Relaxed structures from a DFT study of an adatom of Bi on free-standing monolayer 2H-WS2

They can include metastable forms and reference structures, such as a clean host or a free molecule. Learned potentials proposed many of the starting structures, and made any amorphous part.

A slab (BiS72W36, charge +2, net moment 1 μB), relaxed in r2SCAN+rVV10:
109
Lattice="19.0199 0 0 -9.5099 16.4717 0 0 0 19" pbc="T T F"
S -0.006 1.835 6.94
S 3.177 1.834 6.898
S 6.343 1.832 6.886
S 9.513 1.831 6.878
S 12.682 1.834 6.886
S 15.851 1.839 6.904
S -1.591 4.565 6.914
S 1.586 4.574 6.905
S 4.759 4.577 6.886
S 7.929 4.577 6.877
S 11.099 4.578 6.88
S 14.267 4.576 6.895
S -3.171 7.317 6.895
S -0.003 7.31 6.898
S 3.17 7.319 6.885
S 6.343 7.322 6.878
S 9.514 7.322 6.88
S 12.681 7.321 6.887
S -4.758 10.066 6.895
S -1.589 10.063 6.889
S 1.583 10.063 6.882
S 4.757 10.066 6.88
S 7.93 10.066 6.886
S 11.097 10.066 6.896
S -6.352 12.811 6.914
S -3.18 12.813 6.898
S -0.003 12.81 6.882
S 3.172 12.812 6.88
S 6.347 12.812 6.89
S 9.518 12.807 6.904
S -7.923 15.548 6.94
S -4.755 15.557 6.905
S -1.585 15.557 6.886
S 1.587 15.558 6.88
S 4.76 15.561 6.89
S 7.927 15.557 6.902
W 9.513 0.002 8.444
W 12.677 0.002 8.448
W 7.932 2.749 8.444
W 11.094 2.748 8.445
W 6.348 5.494 8.444
W 9.512 5.491 8.443
W 4.759 8.237 8.444
W 7.927 8.232 8.445
W 0 10.981 8.447
W 3.171 10.981 8.443
W 6.341 10.977 8.448
W 1.585 13.727 8.443
W 4.754 13.726 8.449
W 3.195 0.023 8.477
W 6.349 0.003 8.457
W 15.845 0.005 8.465
W 14.253 2.748 8.463
W 1.618 2.755 8.477
W 4.774 2.756 8.459
W 17.401 2.752 8.494
W 0 5.487 8.472
W 3.177 5.496 8.457
W 12.677 5.492 8.452
W 15.844 5.495 8.468
W -1.587 8.235 8.457
W 1.587 8.236 8.451
W 11.095 8.232 8.452
W 14.262 8.234 8.456
W -3.171 10.979 8.457
W 9.507 10.969 8.463
W 12.681 10.973 8.468
W -4.758 13.728 8.472
W -1.584 13.727 8.451
W 7.928 13.719 8.465
W 11.084 13.693 8.494
W 9.491 16.46 8.47
S 3.204 1.849 10.037
S 6.361 1.838 10.017
S 9.513 1.832 10.008
S 12.664 1.829 10.016
S 15.815 1.83 10.039
S 0.027 1.858 10.03
S -1.598 4.597 10.04
S 1.601 4.596 10.033
S 4.773 4.59 10.017
S 7.932 4.579 10.008
S 11.09 4.576 10.011
S 14.251 4.581 10.025
S -3.174 7.329 10.024
S 0.003 7.329 10.022
S 3.177 7.33 10.014
S 6.343 7.322 10.008
S 9.508 7.316 10.011
S 12.676 7.318 10.018
S -4.749 10.058 10.024
S -1.581 10.068 10.017
S 1.587 10.069 10.01
S 4.753 10.065 10.008
S 7.916 10.052 10.016
S 11.093 10.051 10.025
S -6.327 12.789 10.04
S -3.161 12.809 10.022
S 0.004 12.811 10.01
S 3.167 12.809 10.008
S 6.331 12.801 10.016
S 9.492 12.781 10.04
S 7.898 15.541 10.03
S -7.887 15.565 10.03
S -4.728 15.559 10.033
S -1.573 15.557 10.014
S 1.583 15.555 10.008
S 4.742 15.553 10.016
Bi 0.683 0.394 12.123

A slab (BiS72W36, charge +2, net moment 3 μB), relaxed in r2SCAN+rVV10:
109
Lattice="19.0199 0 0 -9.5099 16.4717 0 0 0 19" pbc="T T F"
S 3.175 1.832 6.65
S 6.338 1.828 6.648
S 9.509 1.833 6.643
S 12.683 1.829 6.643
S 15.849 1.828 6.649
S -1.584 4.573 6.646
S 1.583 4.57 6.648
S 4.756 4.575 6.647
S 7.927 4.573 6.643
S 11.093 4.574 6.642
S 14.265 4.576 6.643
S -3.173 7.318 6.643
S -0.001 7.32 6.644
S 3.173 7.317 6.643
S 6.339 7.318 6.643
S 9.511 7.322 6.643
S 12.681 7.319 6.643
S -4.757 10.067 6.645
S -1.585 10.065 6.643
S 1.583 10.064 6.642
S 4.757 10.068 6.643
S 7.929 10.064 6.646
S 11.093 10.065 6.649
S -6.338 12.806 6.65
S -3.175 12.812 6.648
S -0.001 12.815 6.643
S 3.174 12.811 6.643
S 6.342 12.812 6.649
S 9.509 12.808 6.648
S -4.751 15.559 6.649
S -1.584 15.557 6.646
S 1.583 15.556 6.643
S 4.756 15.56 6.646
S 7.923 15.556 6.649
S -0.003 1.834 6.65
S -7.926 15.556 6.676
W 3.192 0.012 8.216
W 6.348 -0.001 8.214
W 9.511 0.007 8.206
W 12.674 -0.001 8.206
W 18.995 0.016 8.217
W 1.588 2.742 8.215
W 7.922 2.743 8.208
W 11.1 2.742 8.205
W 17.428 2.747 8.214
W 4.758 2.752 8.214
W 14.263 2.751 8.208
W -3.167 5.487 8.207
W -0.001 5.494 8.208
W 3.166 5.487 8.208
W 6.347 5.487 8.207
W 9.511 5.496 8.205
W 12.674 5.486 8.205
W -4.756 8.239 8.206
W -1.592 8.231 8.205
W 1.591 8.231 8.204
W 4.756 8.241 8.205
W 7.921 8.23 8.206
W 11.1 8.23 8.208
W -3.167 10.977 8.208
W 0 10.988 8.204
W 3.165 10.978 8.204
W 6.346 10.976 8.208
W 9.508 10.981 8.213
W 12.679 10.974 8.213
W -4.756 13.73 8.215
W -1.589 13.724 8.208
W 1.591 13.724 8.205
W 4.754 13.733 8.208
W 7.924 13.725 8.215
W 11.097 13.696 8.216
W 6.339 16.47 8.214
S -7.928 15.556 9.736
S -0.005 1.842 9.78
S 3.177 1.84 9.781
S 6.345 1.832 9.776
S 9.512 1.833 9.769
S 12.68 1.83 9.769
S 15.842 1.832 9.774
S -1.586 4.58 9.773
S 1.583 4.578 9.773
S 4.758 4.582 9.772
S 7.929 4.575 9.769
S 11.093 4.574 9.767
S 14.263 4.579 9.769
S -3.172 7.319 9.768
S 0 7.324 9.767
S 3.173 7.32 9.768
S 6.338 7.319 9.768
S 9.51 7.32 9.769
S 12.682 7.317 9.769
S -4.751 10.062 9.772
S -1.582 10.064 9.767
S 1.583 10.064 9.765
S 4.754 10.067 9.767
S 7.924 10.058 9.772
S 11.093 10.058 9.774
S -6.332 12.799 9.78
S -3.168 12.808 9.772
S 0.001 12.813 9.767
S 3.171 12.809 9.767
S 6.335 12.808 9.772
S 9.503 12.802 9.781
S -4.743 15.556 9.781
S -1.577 15.555 9.771
S 1.583 15.555 9.768
S 4.748 15.559 9.772
S 7.915 15.555 9.782
Bi -7.928 15.541 12.358

A slab (BiS72W36, net moment 1 μB), relaxed in r2SCAN+rVV10:
109
Lattice="19.0199 0 0 -9.5099 16.4717 0 0 0 19" pbc="T T F"
S 0.002 1.836 6.688
S 3.17 1.829 6.698
S 6.341 1.829 6.697
S 9.51 1.83 6.696
S 12.681 1.83 6.695
S 15.849 1.84 6.681
S -1.584 4.575 6.699
S 1.586 4.578 6.697
S 4.756 4.575 6.697
S 7.926 4.575 6.696
S 11.096 4.575 6.696
S 14.265 4.578 6.695
S -3.168 7.321 6.699
S 0 7.321 6.699
S 3.17 7.32 6.698
S 6.34 7.32 6.695
S 9.511 7.32 6.695
S 12.682 7.321 6.697
S -4.753 10.066 6.698
S -1.584 10.066 6.7
S 1.585 10.065 6.698
S 4.753 10.063 6.695
S 7.926 10.065 6.693
S 11.099 10.064 6.695
S -6.339 12.812 6.699
S -3.169 12.811 6.7
S 0 12.81 6.699
S 3.17 12.811 6.697
S 6.333 12.802 6.679
S 9.52 12.803 6.677
S -7.918 15.556 6.691
S -4.752 15.556 6.698
S -1.584 15.555 6.699
S 1.583 15.555 6.696
S 4.747 15.555 6.686
S 7.928 15.56 6.704
W 15.831 0.02 8.243
W 7.93 13.697 8.233
W 0.019 0.014 8.255
W 6.341 0 8.261
W 9.511 0 8.26
W 1.582 2.748 8.258
W 4.756 2.745 8.259
W 7.926 2.745 8.259
W 11.095 2.745 8.258
W 14.27 2.746 8.255
W 17.433 2.738 8.259
W -3.17 5.49 8.26
W 0.002 5.49 8.261
W 3.171 5.49 8.26
W 6.341 5.49 8.259
W 9.511 5.49 8.258
W 12.68 5.49 8.259
W -4.754 8.236 8.261
W -1.584 8.235 8.262
W 1.586 8.236 8.261
W 4.756 8.235 8.259
W 7.926 8.235 8.257
W 11.095 8.235 8.259
W -6.34 10.98 8.26
W -3.17 10.981 8.263
W 0.001 10.981 8.262
W 3.171 10.98 8.259
W 6.339 10.981 8.254
W 9.513 10.983 8.254
W -4.754 13.727 8.262
W -1.584 13.726 8.262
W 1.585 13.727 8.26
W 4.763 13.728 8.252
W 11.087 13.726 8.256
W -6.337 16.468 8.259
W 3.169 16.47 8.257
S 0.001 1.831 9.825
S 3.17 1.83 9.821
S 6.341 1.831 9.823
S 9.511 1.831 9.822
S 12.682 1.83 9.819
S 15.85 1.825 9.823
S -1.585 4.571 9.822
S 1.587 4.576 9.823
S 4.756 4.575 9.822
S 7.926 4.576 9.822
S 11.095 4.575 9.821
S 14.265 4.574 9.821
S -3.17 7.319 9.824
S 0.001 7.32 9.825
S 3.172 7.321 9.823
S 6.342 7.321 9.821
S 9.51 7.321 9.821
S 12.68 7.32 9.822
S -4.756 10.066 9.824
S -1.584 10.066 9.825
S 1.587 10.066 9.824
S 4.758 10.066 9.82
S 7.926 10.067 9.817
S 11.093 10.067 9.82
S -6.345 12.812 9.821
S -3.17 12.811 9.825
S 0.002 12.811 9.825
S 3.177 12.814 9.818
S 6.35 12.813 9.816
S 9.501 12.814 9.818
S -7.923 15.557 9.824
S -4.753 15.557 9.824
S -1.584 15.557 9.824
S 1.586 15.557 9.822
S 4.758 15.56 9.818
S 7.924 15.554 9.794
Bi 7.98 15.598 12.323

A slab (BiS72W36, charge +1, net moment 2 μB), relaxed in r2SCAN+rVV10:
109
Lattice="19.0199 0 0 -9.5099 16.4717 0 0 0 19" pbc="T T F"
S 0.005 1.836 6.67
S 3.172 1.831 6.672
S 6.341 1.831 6.668
S 9.51 1.831 6.668
S 12.679 1.831 6.672
S 15.846 1.837 6.669
S -1.585 4.574 6.672
S 1.587 4.576 6.67
S 4.756 4.575 6.668
S 7.925 4.575 6.667
S 11.094 4.575 6.668
S 14.263 4.577 6.669
S -3.17 7.32 6.667
S 0.001 7.32 6.667
S 3.171 7.32 6.668
S 6.341 7.319 6.668
S 9.509 7.319 6.668
S 12.679 7.32 6.668
S -4.755 10.066 6.668
S -1.585 10.066 6.667
S 1.586 10.066 6.667
S 4.755 10.064 6.67
S 7.925 10.063 6.672
S 11.095 10.063 6.67
S -6.34 12.812 6.672
S -3.17 12.812 6.668
S 0.001 12.812 6.668
S 3.171 12.812 6.672
S 6.337 12.804 6.669
S 9.514 12.803 6.669
S -7.917 15.557 6.67
S -4.753 15.558 6.67
S -1.585 15.557 6.668
S 1.584 15.558 6.67
S 4.749 15.558 6.67
S 7.926 15.556 6.693
W 0.028 0.015 8.234
W 3.176 0.001 8.237
W 6.342 0.002 8.232
W 9.509 0.001 8.232
W 12.675 0.001 8.236
W 15.825 0.016 8.233
W -1.584 2.745 8.236
W 4.758 2.747 8.233
W 7.925 2.746 8.231
W 11.093 2.747 8.233
W 1.589 2.75 8.237
W 14.262 2.75 8.236
W -3.171 5.491 8.232
W 0.002 5.492 8.233
W 3.173 5.491 8.232
W 6.341 5.49 8.231
W 9.509 5.49 8.231
W 12.678 5.491 8.232
W -4.755 8.235 8.231
W -1.585 8.236 8.23
W 1.586 8.236 8.231
W 4.756 8.233 8.232
W 7.925 8.232 8.233
W 11.094 8.233 8.232
W -6.34 10.979 8.233
W -3.17 10.981 8.23
W 0.001 10.981 8.23
W 3.17 10.98 8.232
W 6.338 10.976 8.236
W 9.513 10.975 8.236
W -7.925 13.726 8.236
W -4.753 13.727 8.233
W -1.584 13.727 8.231
W 1.584 13.728 8.233
W 4.756 13.727 8.236
W 7.926 13.695 8.233
S 7.925 15.555 9.739
S 0.006 1.841 9.801
S 3.177 1.834 9.798
S 6.342 1.831 9.796
S 9.508 1.831 9.796
S 12.674 1.834 9.798
S 15.845 1.841 9.801
S -1.585 4.579 9.796
S 1.588 4.582 9.797
S 4.757 4.577 9.796
S 7.925 4.575 9.795
S 11.093 4.577 9.795
S 14.262 4.582 9.797
S -3.17 7.322 9.794
S 0 7.322 9.794
S 3.17 7.321 9.795
S 6.34 7.318 9.796
S 9.51 7.318 9.795
S 12.68 7.321 9.795
S -4.753 10.065 9.794
S -1.584 10.066 9.793
S 1.584 10.066 9.794
S 4.752 10.061 9.797
S 7.925 10.059 9.798
S 11.099 10.06 9.797
S -6.336 12.809 9.796
S -3.168 12.81 9.794
S 0 12.811 9.794
S 3.168 12.81 9.796
S 6.335 12.801 9.801
S 9.516 12.801 9.801
S -7.912 15.555 9.801
S -4.748 15.556 9.797
S -1.585 15.556 9.795
S 1.579 15.557 9.797
S 4.745 15.556 9.8
Bi 7.932 15.561 12.333

A slab (BiS72W36, charge +1, net moment 4 μB), relaxed in r2SCAN+rVV10:
109
Lattice="19.0199 0 0 -9.5099 16.4717 0 0 0 19" pbc="T T F"
S 0.001 1.834 6.231
S 3.174 1.829 6.234
S 6.338 1.828 6.235
S 9.511 1.833 6.235
S 12.682 1.829 6.234
S 15.847 1.83 6.231
S -1.582 4.574 6.234
S 1.583 4.574 6.234
S 4.756 4.578 6.235
S 7.928 4.574 6.235
S 11.093 4.574 6.235
S 14.265 4.578 6.234
S -3.172 7.319 6.235
S 0.001 7.323 6.235
S 3.173 7.319 6.235
S 6.338 7.319 6.235
S 9.511 7.323 6.235
S 12.683 7.319 6.235
S -4.754 10.069 6.235
S -1.582 10.064 6.235
S 1.583 10.064 6.235
S 4.756 10.068 6.234
S 7.928 10.063 6.234
S 11.093 10.064 6.234
S -6.337 12.809 6.234
S -3.172 12.81 6.235
S 0.001 12.814 6.235
S 3.173 12.809 6.234
S 6.337 12.808 6.231
S 9.512 12.813 6.231
S -7.925 15.555 6.231
S -4.754 15.559 6.234
S -1.582 15.555 6.235
S 1.583 15.555 6.234
S 4.754 15.559 6.231
S 7.928 15.555 6.22
W -0.001 0.004 7.789
W 9.511 0.005 7.798
W 1.591 2.742 7.796
W 7.921 2.742 7.798
W 11.1 2.742 7.798
W 17.431 2.741 7.796
W 4.756 2.751 7.798
W 14.265 2.75 7.796
W -3.164 5.487 7.798
W 0.001 5.495 7.798
W 3.166 5.487 7.798
W 6.346 5.487 7.798
W 9.511 5.496 7.798
W 12.676 5.487 7.798
W -4.754 8.241 7.798
W -1.589 8.232 7.798
W 1.591 8.233 7.798
W 4.756 8.241 7.798
W 7.921 8.233 7.798
W 11.101 8.233 7.798
W -3.164 10.978 7.798
W 0.001 10.987 7.798
W 3.166 10.978 7.798
W 6.346 10.978 7.796
W 9.51 10.986 7.796
W 12.675 10.978 7.798
W -7.92 13.724 7.796
W -4.755 13.732 7.798
W -1.589 13.723 7.798
W 1.591 13.724 7.798
W 4.757 13.732 7.796
W 7.921 13.725 7.789
W -6.344 16.469 7.796
W -3.164 16.468 7.798
W 3.166 16.469 7.796
W 6.348 16.467 7.789
S 7.928 15.555 9.345
S 0 1.829 9.359
S 3.173 1.828 9.36
S 6.338 1.828 9.361
S 9.511 1.833 9.361
S 12.684 1.828 9.36
S 15.849 1.825 9.359
S -1.582 4.572 9.36
S 1.583 4.572 9.361
S 4.756 4.578 9.361
S 7.928 4.574 9.361
S 11.093 4.574 9.361
S 14.266 4.577 9.361
S -3.172 7.318 9.361
S 0.001 7.323 9.361
S 3.173 7.319 9.361
S 6.338 7.319 9.361
S 9.511 7.324 9.361
S 12.683 7.319 9.361
S -4.755 10.069 9.361
S -1.582 10.064 9.361
S 1.584 10.064 9.361
S 4.757 10.069 9.361
S 7.928 10.065 9.36
S 11.092 10.065 9.361
S -6.338 12.81 9.36
S -3.172 12.81 9.361
S 0.001 12.814 9.361
S 3.175 12.81 9.36
S 6.341 12.812 9.359
S 9.508 12.816 9.359
S -7.93 15.556 9.359
S -4.755 15.56 9.361
S -1.582 15.555 9.361
S 1.584 15.555 9.361
S 4.759 15.56 9.359
Bi 7.899 15.577 12.78

A slab (BiS72W36, charge +1, net moment 2 μB), relaxed in HSE06:
109
Lattice="18.9535 0 0 -9.4768 16.4142 0 0 0 19" pbc="T T F"
S 0.004 1.828 6.666
S 3.16 1.824 6.664
S 6.319 1.825 6.658
S 9.477 1.825 6.658
S 12.635 1.824 6.664
S 15.791 1.828 6.666
S -1.579 4.558 6.664
S 1.582 4.56 6.661
S 4.74 4.559 6.658
S 7.898 4.56 6.657
S 11.056 4.559 6.658
S 14.214 4.56 6.661
S -3.159 7.294 6.658
S 0.001 7.294 6.658
S 3.16 7.295 6.658
S 6.319 7.295 6.658
S 9.477 7.295 6.658
S 12.635 7.295 6.658
S -4.739 10.031 6.658
S -1.579 10.031 6.657
S 1.581 10.031 6.658
S 4.739 10.029 6.661
S 7.898 10.03 6.664
S 11.056 10.029 6.661
S -6.319 12.768 6.664
S -3.159 12.767 6.658
S 0.001 12.767 6.658
S 3.161 12.768 6.664
S 6.317 12.761 6.666
S 9.479 12.761 6.666
S -7.892 15.504 6.666
S -4.737 15.504 6.661
S -1.579 15.503 6.658
S 1.579 15.504 6.661
S 4.733 15.504 6.666
S 7.898 15.502 6.693
W 0.025 0.014 8.228
W 3.166 0.001 8.225
W 6.32 0.002 8.218
W 9.475 0.002 8.218
W 12.63 0.001 8.225
W 15.77 0.014 8.228
W -1.579 2.736 8.226
W 1.584 2.741 8.225
W 4.742 2.737 8.219
W 7.898 2.737 8.216
W 11.054 2.737 8.219
W 14.212 2.741 8.225
W -3.16 5.473 8.219
W 0.002 5.473 8.219
W 3.162 5.472 8.218
W 6.319 5.471 8.216
W 9.477 5.471 8.217
W 12.634 5.472 8.218
W -4.738 8.207 8.217
W -1.579 8.207 8.216
W 1.58 8.207 8.217
W 4.739 8.205 8.218
W 7.898 8.204 8.219
W 11.056 8.205 8.218
W -6.317 10.941 8.22
W -3.158 10.943 8.216
W 0.001 10.943 8.216
W 3.159 10.941 8.22
W 6.316 10.937 8.225
W 9.48 10.937 8.225
W 7.898 13.65 8.228
W -7.896 13.678 8.226
W -4.736 13.679 8.219
W -1.579 13.679 8.217
W 1.578 13.679 8.219
W 4.738 13.678 8.226
S 7.897 15.502 9.739
S 0.007 1.838 9.786
S 3.167 1.828 9.781
S 6.321 1.825 9.777
S 9.474 1.825 9.777
S 12.628 1.828 9.781
S 15.788 1.838 9.786
S -1.579 4.566 9.779
S 1.584 4.567 9.779
S 4.742 4.561 9.777
S 7.898 4.559 9.775
S 11.054 4.561 9.777
S 14.212 4.567 9.779
S -3.158 7.298 9.776
S 0.001 7.298 9.776
S 3.159 7.295 9.776
S 6.318 7.292 9.777
S 9.478 7.292 9.777
S 12.636 7.295 9.776
S -4.736 10.03 9.776
S -1.579 10.031 9.774
S 1.578 10.03 9.776
S 4.734 10.024 9.779
S 7.898 10.022 9.781
S 11.062 10.024 9.779
S -6.312 12.764 9.779
S -3.156 12.765 9.776
S -0.002 12.765 9.776
S 3.154 12.764 9.779
S 6.309 12.754 9.787
S 9.486 12.754 9.787
S -7.881 15.501 9.786
S -4.729 15.502 9.779
S -1.579 15.502 9.776
S 1.571 15.502 9.779
S 4.723 15.501 9.786
Bi 7.883 15.497 12.343

A slab (BiS72W36, charge +2, net moment 1 μB), relaxed in HSE06:
109
Lattice="18.9535 0 0 -9.4768 16.4142 0 0 0 19" pbc="T T F"
S 0.003 1.826 6.644
S 3.16 1.821 6.636
S 6.314 1.823 6.626
S 9.478 1.828 6.627
S 12.639 1.821 6.634
S 15.79 1.823 6.643
S -1.577 4.552 6.635
S 1.577 4.556 6.632
S 4.739 4.562 6.627
S 7.9 4.557 6.625
S 11.053 4.558 6.627
S 14.215 4.56 6.633
S -3.163 7.292 6.627
S 0.001 7.296 6.628
S 3.162 7.292 6.626
S 6.315 7.294 6.627
S 9.477 7.298 6.627
S 12.637 7.293 6.627
S -4.74 10.035 6.627
S -1.577 10.028 6.625
S 1.578 10.031 6.627
S 4.741 10.034 6.631
S 7.9 10.03 6.636
S 11.051 10.03 6.632
S -6.32 12.767 6.637
S -3.164 12.767 6.626
S 0.002 12.771 6.626
S 3.165 12.767 6.635
S 6.317 12.765 6.643
S 9.476 12.768 6.642
S -7.899 15.503 6.642
S -4.739 15.507 6.632
S -1.577 15.501 6.626
S 1.578 15.503 6.632
S 4.738 15.507 6.642
S 7.899 15.501 6.675
W 0.023 0.015 8.212
W 6.323 0 8.188
W 9.474 0.006 8.188
W 12.629 -0.001 8.198
W 15.775 0.012 8.211
W 1.587 2.739 8.199
W 4.74 2.741 8.19
W 7.893 2.734 8.186
W 11.059 2.735 8.19
W 14.211 2.742 8.199
W 17.371 2.734 8.203
W -3.155 5.471 8.191
W 0 5.475 8.191
W 3.156 5.47 8.188
W 6.323 5.469 8.186
W 9.475 5.476 8.186
W 12.63 5.47 8.188
W -4.739 8.211 8.186
W -1.584 8.204 8.186
W 1.585 8.205 8.186
W 4.738 8.21 8.188
W 7.894 8.201 8.189
W 11.06 8.203 8.188
W -3.155 10.941 8.185
W -0.001 10.948 8.185
W 3.156 10.939 8.19
W 6.318 10.936 8.198
W 9.479 10.942 8.198
W 12.632 10.938 8.191
W -7.895 13.678 8.203
W -4.737 13.683 8.191
W -1.583 13.676 8.186
W 1.582 13.676 8.19
W 4.737 13.683 8.202
W 7.896 13.65 8.211
W -6.316 16.412 8.199
S 6.318 1.824 9.748
S 9.474 1.828 9.747
S 4.742 4.565 9.747
S 7.9 4.557 9.746
S 11.05 4.56 9.747
S -3.162 7.297 9.747
S 0.001 7.301 9.746
S 3.161 7.293 9.747
S 6.314 7.291 9.747
S 9.478 7.295 9.748
S 12.638 7.293 9.747
S -4.735 10.033 9.747
S -1.577 10.029 9.744
S 1.574 10.029 9.746
S -3.159 12.764 9.747
S -0.002 12.768 9.747
S -1.577 15.499 9.746
S 7.899 15.5 9.738
S 0.008 1.842 9.764
S 3.17 1.826 9.755
S 12.629 1.826 9.756
S 15.784 1.839 9.765
S -1.577 4.566 9.754
S 1.58 4.567 9.753
S 14.212 4.571 9.751
S 4.733 10.026 9.752
S 7.899 10.019 9.754
S 11.058 10.022 9.752
S -6.309 12.761 9.752
S 3.154 12.76 9.753
S 6.305 12.752 9.764
S 9.488 12.755 9.766
S -7.882 15.5 9.766
S -4.728 15.505 9.752
S 1.567 15.501 9.75
S 4.721 15.503 9.765
Bi 7.908 15.482 12.375

A slab (BiS72W36, charge -1), relaxed in r2SCAN+rVV10:
109
Lattice="19.0199 0 0 -9.5099 16.4717 0 0 0 19" pbc="T T F"
S 0.002 1.843 6.7
S 3.167 1.829 6.725
S 6.34 1.829 6.729
S 9.51 1.829 6.729
S 12.683 1.828 6.726
S 15.848 1.843 6.7
S -1.585 4.573 6.731
S 1.584 4.579 6.727
S 4.755 4.576 6.729
S 7.925 4.575 6.73
S 11.096 4.576 6.729
S 14.266 4.579 6.727
S -3.169 7.322 6.734
S -0.001 7.322 6.734
S 3.169 7.322 6.733
S 6.34 7.321 6.729
S 9.511 7.321 6.729
S 12.682 7.322 6.733
S -4.753 10.066 6.734
S -1.584 10.066 6.738
S 1.584 10.066 6.734
S 4.752 10.065 6.728
S 7.925 10.069 6.726
S 11.099 10.065 6.727
S -6.341 12.812 6.731
S -3.169 12.809 6.734
S 0 12.809 6.734
S 3.172 12.813 6.732
S 6.33 12.804 6.699
S 9.52 12.803 6.699
S -7.913 15.551 6.699
S -4.752 15.554 6.727
S -1.585 15.555 6.733
S 1.583 15.554 6.727
S 4.744 15.552 6.701
S 7.925 15.557 6.719
W 0.026 0.014 8.255
W 6.338 0 8.292
W 9.512 0 8.292
W 15.825 0.014 8.255
W 1.575 2.744 8.283
W 4.754 2.745 8.289
W 7.925 2.744 8.292
W 11.096 2.744 8.289
W 14.276 2.744 8.283
W 17.435 2.724 8.281
W 0.002 5.489 8.293
W 3.169 5.489 8.293
W 6.34 5.491 8.292
W 9.511 5.491 8.292
W 12.681 5.489 8.292
W 15.849 5.489 8.293
W -4.753 8.237 8.297
W -1.585 8.235 8.299
W 1.584 8.237 8.297
W 4.757 8.237 8.293
W 7.925 8.237 8.289
W 11.094 8.237 8.292
W -3.171 10.982 8.298
W 0.001 10.982 8.299
W 3.172 10.98 8.293
W 6.336 10.991 8.283
W 9.515 10.991 8.283
W 12.678 10.98 8.293
W -4.755 13.728 8.292
W -1.585 13.725 8.297
W 1.585 13.728 8.293
W 4.774 13.737 8.281
W 7.925 13.697 8.255
W 11.077 13.737 8.28
W -6.345 16.463 8.283
W 3.176 16.463 8.283
S 3.163 1.825 9.846
S 12.688 1.825 9.846
S -1.585 4.559 9.848
S 7.925 10.075 9.846
S -6.354 12.82 9.847
S 3.185 12.82 9.848
S 9.493 12.825 9.85
S -7.945 15.564 9.85
S -0.003 1.808 9.85
S 6.338 1.83 9.854
S 9.513 1.83 9.854
S 15.853 1.808 9.85
S 1.583 4.569 9.854
S 4.755 4.573 9.854
S 7.925 4.575 9.854
S 11.096 4.573 9.854
S 14.267 4.569 9.853
S -3.17 7.317 9.86
S 0 7.317 9.86
S 3.172 7.32 9.856
S 6.342 7.322 9.854
S 9.509 7.323 9.854
S 12.678 7.32 9.856
S -4.758 10.068 9.86
S -1.585 10.066 9.861
S 1.588 10.068 9.86
S 4.76 10.071 9.854
S 11.091 10.071 9.853
S -3.173 12.813 9.859
S 0.003 12.813 9.86
S 6.358 12.826 9.851
S -4.762 15.558 9.853
S -1.585 15.559 9.855
S 1.592 15.558 9.854
S 4.776 15.564 9.85
S 7.925 15.555 9.851
Bi 7.939 15.553 12.301

A slab (BiS72W36, charge -1, net moment 2 μB), relaxed in r2SCAN+rVV10:
109
Lattice="19.0199 0 0 -9.5099 16.4717 0 0 0 19" pbc="T T F"
S 0 1.828 6.377
S 3.171 1.83 6.373
S 6.339 1.83 6.37
S 9.51 1.829 6.37
S 12.682 1.83 6.372
S 15.852 1.83 6.377
S -1.584 4.573 6.376
S 1.584 4.576 6.373
S 4.754 4.574 6.37
S 7.925 4.575 6.369
S 11.094 4.576 6.37
S 14.265 4.575 6.372
S -3.17 7.32 6.372
S 0 7.319 6.373
S 3.17 7.321 6.37
S 6.339 7.321 6.369
S 9.509 7.32 6.369
S 12.68 7.322 6.37
S -4.755 10.065 6.371
S -1.584 10.066 6.372
S 1.586 10.066 6.371
S 4.755 10.065 6.371
S 7.926 10.065 6.37
S 11.094 10.066 6.371
S -6.341 12.811 6.373
S -3.17 12.812 6.372
S 0.001 12.811 6.371
S 3.174 12.812 6.373
S 6.342 12.811 6.373
S 9.51 12.809 6.374
S -7.927 15.557 6.377
S -4.757 15.555 6.373
S -1.584 15.556 6.371
S 1.588 15.557 6.373
S 4.759 15.557 6.377
S 7.927 15.557 6.377
W 0.001 0 7.939
W 3.17 0 7.935
W 6.341 0 7.931
W 9.51 0 7.931
W 12.682 0.001 7.934
W 15.852 0 7.939
W -1.584 2.744 7.938
W 1.587 2.747 7.932
W 4.756 2.746 7.931
W 7.924 2.745 7.929
W 11.095 2.745 7.93
W 14.263 2.747 7.931
W -3.171 5.49 7.934
W 0 5.49 7.934
W 3.172 5.491 7.931
W 6.339 5.49 7.929
W 9.509 5.491 7.929
W 12.678 5.492 7.93
W -4.755 8.236 7.931
W -1.585 8.236 7.932
W 1.586 8.235 7.931
W 4.755 8.235 7.93
W 7.925 8.234 7.929
W 11.093 8.235 7.93
W -6.34 10.98 7.931
W -3.17 10.981 7.931
W 0.001 10.981 7.931
W 3.171 10.981 7.931
W 6.341 10.979 7.931
W 9.51 10.978 7.931
W -4.755 13.726 7.932
W -1.584 13.726 7.931
W 1.586 13.726 7.932
W 4.759 13.725 7.934
W 7.926 13.724 7.933
W 11.094 13.724 7.935
S 0.004 1.831 9.496
S 3.174 1.832 9.493
S 6.341 1.831 9.49
S 9.509 1.83 9.49
S 12.679 1.832 9.493
S 15.847 1.833 9.495
S -1.584 4.577 9.497
S 1.588 4.578 9.493
S 4.756 4.576 9.49
S 7.925 4.576 9.489
S 11.092 4.577 9.489
S 14.261 4.577 9.492
S -3.171 7.322 9.492
S 0.001 7.321 9.492
S 3.172 7.321 9.491
S 6.34 7.32 9.489
S 9.508 7.319 9.489
S 12.679 7.322 9.49
S -4.755 10.065 9.491
S -1.584 10.067 9.491
S 1.586 10.066 9.491
S 4.755 10.063 9.491
S 7.926 10.062 9.491
S 11.094 10.064 9.491
S -6.339 12.809 9.493
S -3.169 12.812 9.491
S 0 12.811 9.491
S 3.172 12.81 9.492
S 6.341 12.807 9.494
S 9.509 12.806 9.494
S -7.924 15.555 9.498
S -4.754 15.555 9.492
S -1.584 15.557 9.491
S 1.585 15.557 9.492
S 4.755 15.555 9.497
S 7.927 15.553 9.497
Bi 17.441 0.918 12.631
